Relaxed crystal structures

Ta6CN2 (P-31m), relaxed in r2SCAN+rVV10:
{"group": "P-31m", "cell": {"a": 5.351, "c": 4.868}, "sites": [["Ta", "6k", 0.333, 0, 0.2549], ["C", "1a", 0, 0, 0], ["N", "2c", "1/3", "2/3", 0]]}

Ta6CN2 (P312), relaxed in r2SCAN+rVV10:
{"group": "P312", "cell": {"a": 5.31, "c": 4.911}, "sites": [["Ta", "6l", 0.0035, 0.3341, 0.2547], ["C", "1a", 0, 0, 0], ["N", "1c", "1/3", "2/3", 0], ["N", "1f", "2/3", "1/3", 0.5]]}

Ta6CN2 (P312), relaxed in rev-vdW-DF2:
{"group": "P312", "cell": {"a": 5.32, "c": 4.931}, "sites": [["Ta", "6l", 0.0032, 0.3341, 0.2545], ["C", "1a", 0, 0, 0], ["N", "1c", "1/3", "2/3", 0], ["N", "1f", "2/3", "1/3", 0.5]]}

Ta6CN2 (P-31m), relaxed in r2SCAN+rVV10:
{"group": "P-31m", "cell": {"a": 5.307, "c": 4.927}, "sites": [["Ta", "6k", 0.3348, 0, 0.2524], ["C", "1b", 0, 0, 0.5], ["N", "2c", "1/3", "2/3", 0]]}

Ta6C2N (P-31m), relaxed in r2SCAN+rVV10:
{"group": "P-31m", "cell": {"a": 5.354, "c": 4.894}, "sites": [["Ta", "6k", 0.3382, 0, 0.2555], ["N", "1b", 0, 0, 0.5], ["C", "2c", "1/3", "2/3", 0]]}

V6CN2 (P312), relaxed in r2SCAN+rVV10:
{"group": "P312", "cell": {"a": 4.908, "c": 4.486}, "sites": [["V", "6l", 0.0076, 0.3369, 0.2568], ["C", "1a", 0, 0, 0], ["N", "1c", "1/3", "2/3", 0], ["N", "1f", "2/3", "1/3", 0.5]]}

YTaN2 (P63/mmc), relaxed in r2SCAN+rVV10:
{"group": "P6_3/mmc", "cell": {"a": 3.164, "c": 11.048}, "sites": [["Y", "2a", 0, 0, 0], ["Ta", "2d", "1/3", "2/3", 0.75], ["N", "4f", "1/3", "2/3", 0.1331]]}

Nb6CN2 (P312), relaxed in r2SCAN+rVV10:
{"group": "P312", "cell": {"a": 5.333, "c": 4.95}, "sites": [["Nb", "6l", 0.0035, 0.3351, 0.2529], ["C", "1a", 0, 0, 0], ["N", "1c", "1/3", "2/3", 0], ["N", "1f", "2/3", "1/3", 0.5]]}

Ti3CN (R3m), relaxed in r2SCAN+rVV10:
{"group": "R3m", "cell": {"a": 3.032, "c": 21.663}, "sites": [["Ti", "3a", 0, 0, 0], ["Ti", "3a", 0, 0, 0.7767], ["Ti", "3a", 0, 0, 0.2245], ["C", "3a", 0, 0, 0.3914], ["N", "3a", 0, 0, 0.6082]]}

Ta6CN2 (Pbcn), relaxed in r2SCAN+rVV10:
{"group": "Pbcn", "cell": {"a": 4.894, "b": 18.638, "c": 5.26}, "sites": [["Ta", "8d", 0.2432, 0.0408, 0.0812], ["Ta", "8d", 0.2416, 0.3737, 0.0805], ["Ta", "8d", 0.2416, 0.7073, 0.0782], ["C", "4c", 0, 0.1267, 0.25], ["N", "4c", 0, 0.4596, 0.25], ["N", "4c", 0, 0.7931, 0.25]]}

Ta6CN2 (P-31c), relaxed in r2SCAN+rVV10:
{"group": "P-31c", "cell": {"a": 5.31, "c": 9.824}, "sites": [["Ta", "12i", 0.3367, 0.0006, 0.1226], ["N", "2b", 0, 0, 0], ["C", "2c", "1/3", "2/3", 0.25], ["N", "2d", "2/3", "1/3", 0.25]]}
